Relaxed structures: Ag3Sn with Pd on 4 of 18 Ag sites and Pb on 1 of 6 Sn sites

The cell and atoms relaxed within their starting symmetry. The learned potential PET-MAD chose the sites of any additives.

The crystal (Ag14PbPd4Sn5), relaxed in r2SCAN:
24
Lattice="6.9168 0.0754 -0.1059 3.253 7.0331 0.0363 0.4382 1.7114 9.1062" pbc="T T T"
Ag 4.402 5.209 0.236
Ag 2.33 3.254 0.52
Pb 6.281 2.974 0.906
Ag 4.075 1.014 1.255
Ag 1.259 0.702 1.773
Sn 9.249 5.895 2.155
Ag 6.284 5.566 2.434
Ag 4.094 3.569 2.814
Ag 8.177 3.357 3.216
Ag 5.99 1.388 3.652
Sn 3.004 1.076 4.148
Pd 4.228 6.211 4.311
Pd 7.996 5.972 4.665
Sn 5.999 4.041 5.08
Ag 3.022 3.924 5.496
Pd 0.946 1.95 5.872
Pd 4.759 1.768 6.234
Sn 2.895 6.692 6.686
Ag 5.917 6.69 6.662
Ag 7.828 4.631 7.251
Ag 4.833 4.284 7.767
Sn 2.705 2.309 8.032
Ag 6.686 2.079 8.414
Ag 7.832 7.217 8.788
